Relaxed point defects in Ti2CN (R-3m)

Each is one defect in a periodic cell, named by the atoms that it adds and removes. Nearby atoms may have rearranged, and its site needn't be the most stable one. Unless it was free, the lattice is the bulk crystal's, which may come from another functional.

Cu in place of one Ti atom (C25CuN25Ti49), relaxed in r2SCAN:
100
Lattice="-7.5563 -4.3627 4.9517 0 8.7253 4.9517 -7.5563 4.3627 -4.9517" pbc="T T T"
C -7.554 4.364 -4.946
N -9.126 3.456 -2.544
N -5.982 3.456 -2.544
N -7.554 6.18 -2.544
Ti -12.08 1.751 -1.228
Ti -9.046 1.776 -1.233
Ti -6.061 1.776 -1.233
Ti -3.028 1.751 -1.229
Ti -10.541 4.366 -1.233
Ti -4.566 4.366 -1.233
Ti -9.049 6.951 -1.233
Ti -6.059 6.95 -1.233
Ti -7.554 9.59 -1.229
Cu -7.555 4.363 -0.824
C -12.086 0.004 -0.006
C -3.022 0.004 -0.006
C -10.57 2.622 -0.003
C -7.554 2.554 0.037
C -4.537 2.622 -0.003
C -9.121 5.269 0.037
C -5.987 5.269 0.036
C -7.554 7.847 -0.003
Ti -10.58 0.869 1.224
Ti -7.554 0.857 1.234
Ti -4.528 0.869 1.224
Ti -12.094 3.491 1.224
Ti -9.068 3.49 1.22
Ti -6.04 3.49 1.22
Ti -3.014 3.491 1.224
Ti -10.591 6.118 1.233
Ti -7.554 6.112 1.22
Ti -4.517 6.117 1.233
Ti -9.068 8.732 1.224
Ti -6.04 8.732 1.224
Ti -13.62 0.862 1.254
Ti -1.488 0.862 1.254
Ti -7.554 11.368 1.254
N -10.574 -0.874 2.473
N -7.554 -0.871 2.471
N -4.534 -0.874 2.473
N -12.097 1.741 2.477
N -9.072 1.745 2.477
N -6.036 1.745 2.477
N -3.011 1.741 2.477
N -13.6 4.368 2.473
N -10.581 4.359 2.477
N -7.554 4.364 2.464
N -4.526 4.36 2.477
N -1.508 4.368 2.473
N -12.087 6.982 2.471
N -9.063 6.988 2.477
N -6.044 6.988 2.477
N -3.02 6.982 2.471
N -10.58 9.598 2.473
N -7.554 9.61 2.477
N -4.528 9.598 2.473
Ti -7.554 -2.618 3.729
Ti -9.07 0.003 3.723
Ti -6.037 0.003 3.723
Ti -10.586 2.614 3.728
Ti -7.554 2.624 3.716
Ti -4.522 2.614 3.728
Ti -12.089 5.231 3.723
Ti -9.061 5.234 3.716
Ti -6.046 5.234 3.716
Ti -3.019 5.231 3.723
Ti -13.601 7.855 3.729
Ti -10.572 7.858 3.723
Ti -7.554 7.865 3.728
Ti -4.536 7.858 3.723
Ti -1.507 7.855 3.729
C -9.068 -1.743 4.946
C -6.04 -1.743 4.946
C -10.577 0.873 4.948
C -7.554 0.881 4.942
C -4.531 0.873 4.948
C -12.088 3.492 4.947
C -9.064 3.492 4.945
C -6.044 3.492 4.945
C -3.019 3.492 4.948
C -13.6 6.107 4.946
C -10.571 6.106 4.942
C -7.554 6.107 4.945
C -4.537 6.106 4.942
C -1.508 6.106 4.946
C -9.066 8.727 4.948
C -6.042 8.727 4.948
Ti -7.554 -0.853 6.164
Ti -9.059 1.755 6.174
Ti -6.049 1.755 6.174
Ti -10.566 4.365 6.174
Ti -7.554 4.364 6.173
Ti -4.542 4.365 6.174
Ti -12.072 6.973 6.164
Ti -9.061 6.972 6.174
Ti -6.047 6.972 6.174
Ti -3.036 6.973 6.164
N -7.554 2.623 7.426
N -9.062 5.235 7.426
N -6.046 5.235 7.426

Cu in place of one C atom (C24CuN25Ti50), relaxed in r2SCAN:
100
Lattice="-7.5563 -4.3627 4.9517 0 8.7253 4.9517 -7.5563 4.3627 -4.9517" pbc="T T T"
N -9.073 3.487 -2.461
N -6.035 3.487 -2.46
N -7.554 6.118 -2.461
Ti -12.105 1.737 -1.219
Ti -3.003 1.737 -1.219
Ti -9.082 1.755 -1.209
Ti -6.025 1.755 -1.209
Ti -10.578 4.345 -1.209
Ti -4.53 4.345 -1.21
Ti -7.554 4.364 -1.231
Ti -9.049 6.992 -1.209
Ti -6.058 6.992 -1.21
Ti -7.554 9.619 -1.219
Cu -15.11 0.001 0.001
C -12.088 0.001 0.001
C -9.062 0.001 0.001
C -6.045 0.001 0.001
C -3.02 0.001 0.001
C -13.599 2.619 0.001
C -10.577 2.619 0.009
C -7.554 2.622 0.008
C -4.531 2.619 0.009
C -12.086 5.239 0.001
C -9.062 5.235 0.008
C -6.046 5.235 0.008
C -10.578 7.852 0.001
C -7.554 7.855 0.009
C -9.065 10.472 0.001
Ti -10.556 0.87 1.217
Ti -7.554 0.863 1.23
Ti -4.552 0.87 1.217
Ti -12.08 3.511 1.217
Ti -9.061 3.494 1.232
Ti -6.046 3.494 1.232
Ti -3.028 3.511 1.217
Ti -10.585 6.114 1.23
Ti -7.554 6.105 1.232
Ti -4.522 6.114 1.23
Ti -9.079 8.71 1.217
Ti -6.029 8.71 1.217
Ti -13.465 0.952 1.358
Ti -1.643 0.952 1.358
Ti -7.554 11.189 1.358
N -10.577 -0.872 2.477
N -4.531 -0.871 2.477
N -7.554 -0.845 2.457
N -12.065 1.759 2.497
N -9.063 1.751 2.477
N -6.045 1.751 2.477
N -3.043 1.759 2.497
N -13.599 4.364 2.477
N -10.571 4.364 2.477
N -7.554 4.364 2.477
N -4.536 4.364 2.477
N -1.508 4.364 2.477
N -12.065 6.969 2.457
N -9.063 6.977 2.477
N -6.045 6.977 2.477
N -3.043 6.968 2.456
N -10.576 9.6 2.477
N -7.554 9.573 2.497
N -4.531 9.6 2.477
Ti -7.553 -2.461 3.595
Ti -13.464 7.777 3.595
Ti -1.643 7.777 3.595
Ti -9.079 0.018 3.736
Ti -6.029 0.018 3.736
Ti -10.585 2.614 3.723
Ti -7.554 2.624 3.722
Ti -4.522 2.614 3.723
Ti -12.08 5.217 3.736
Ti -9.061 5.234 3.722
Ti -6.047 5.234 3.722
Ti -3.028 5.217 3.736
Ti -10.555 7.857 3.736
Ti -7.554 7.865 3.723
Ti -4.552 7.857 3.736
C -7.554 0.873 4.945
C -9.062 3.493 4.945
C -6.045 3.493 4.945
C -10.577 6.109 4.945
C -7.554 6.106 4.945
C -4.531 6.109 4.945
C -9.065 -1.744 4.953
C -10.578 0.876 4.953
C -12.086 3.489 4.953
C -13.599 6.109 4.953
Ti -7.554 -0.891 6.172
Ti -9.049 1.736 6.163
Ti -6.059 1.736 6.163
Ti -10.578 4.383 6.163
Ti -7.554 4.364 6.184
Ti -4.53 4.383 6.163
Ti -12.105 6.991 6.172
Ti -9.082 6.973 6.163
Ti -6.025 6.973 6.163
Ti -3.003 6.991 6.172
N -7.554 2.61 7.414
N -9.073 5.241 7.414
N -6.035 5.241 7.414

Cu in place of one N atom (C25CuN24Ti50), relaxed in r2SCAN:
100
Lattice="-7.5563 -4.3627 4.9517 0 8.7253 4.9517 -7.5563 4.3627 -4.9517" pbc="T T T"
N -9.063 3.493 -2.477
N -6.05 3.493 -2.477
N -7.556 6.102 -2.477
Ti -12.088 1.746 -1.228
Ti -9.055 1.737 -1.24
Ti -6.058 1.737 -1.24
Ti -3.025 1.746 -1.228
Ti -10.58 4.378 -1.24
Ti -7.556 4.363 -1.198
Ti -4.533 4.378 -1.24
Ti -9.081 6.973 -1.24
Ti -6.032 6.973 -1.24
Ti -7.556 9.595 -1.228
C -12.101 0 0
C -9.068 0 0
C -6.045 0 0
C -3.012 0 0
C 0 0 0
C -10.608 2.601 -0.021
C -7.556 2.611 -0.002
C -4.505 2.601 -0.021
C -1.506 2.608 0
C -9.073 5.238 -0.002
C -6.04 5.238 -0.002
C -3.022 5.235 0
C -7.556 7.886 -0.021
C -4.534 7.853 0
C -6.05 10.48 0
Ti -9.204 3.411 1.144
Ti -5.908 3.411 1.144
Ti -7.556 6.266 1.144
Ti -13.606 0.87 1.223
Ti -10.587 0.851 1.237
Ti -7.556 0.89 1.223
Ti -4.526 0.851 1.237
Ti -1.507 0.87 1.223
Ti -12.113 3.494 1.237
Ti -3 3.494 1.237
Ti -10.564 6.099 1.223
Ti -4.549 6.099 1.223
Ti -9.082 8.743 1.237
Ti -6.03 8.743 1.237
Ti -7.556 11.348 1.223
N -10.579 -0.873 2.476
N -7.556 -0.88 2.478
N -4.534 -0.873 2.476
N -12.097 1.741 2.474
N -9.078 1.727 2.476
N -6.035 1.727 2.476
N -3.016 1.741 2.474
N -13.602 4.363 2.476
N -10.599 4.363 2.476
Cu -7.556 4.363 2.476
N -4.514 4.363 2.476
N -1.511 4.363 2.476
N -12.097 6.984 2.478
N -9.078 6.998 2.476
N -6.035 6.998 2.476
N -3.016 6.984 2.478
N -10.579 9.598 2.476
N -7.556 9.606 2.474
N -4.534 9.598 2.476
Ti -7.556 -2.623 3.729
Ti -9.082 -0.018 3.714
Ti -6.03 -0.018 3.714
Ti -10.564 2.626 3.729
Ti -4.549 2.626 3.729
Ti -12.113 5.231 3.714
Ti -3 5.231 3.714
Ti -7.556 7.836 3.729
Ti -13.606 7.855 3.729
Ti -10.587 7.874 3.714
Ti -4.526 7.874 3.714
Ti -1.507 7.855 3.729
Ti -7.556 2.46 3.808
Ti -9.204 5.314 3.808
Ti -5.908 5.314 3.808
C -6.05 -1.754 4.952
C -7.556 0.839 4.973
C -4.534 0.872 4.952
C -9.073 3.487 4.954
C -6.04 3.487 4.954
C -3.022 3.491 4.952
C -10.608 6.125 4.973
C -7.556 6.114 4.954
C -4.505 6.125 4.973
C -1.506 6.117 4.952
Ti -7.556 4.363 6.15
Ti -7.556 -0.87 6.18
Ti -9.081 1.752 6.191
Ti -6.032 1.752 6.191
Ti -10.58 4.348 6.191
Ti -4.533 4.348 6.191
Ti -12.088 6.979 6.18
Ti -9.055 6.988 6.191
Ti -6.058 6.988 6.191
Ti -3.025 6.979 6.18
N -7.556 2.623 7.429
N -9.063 5.233 7.429
N -6.05 5.233 7.429
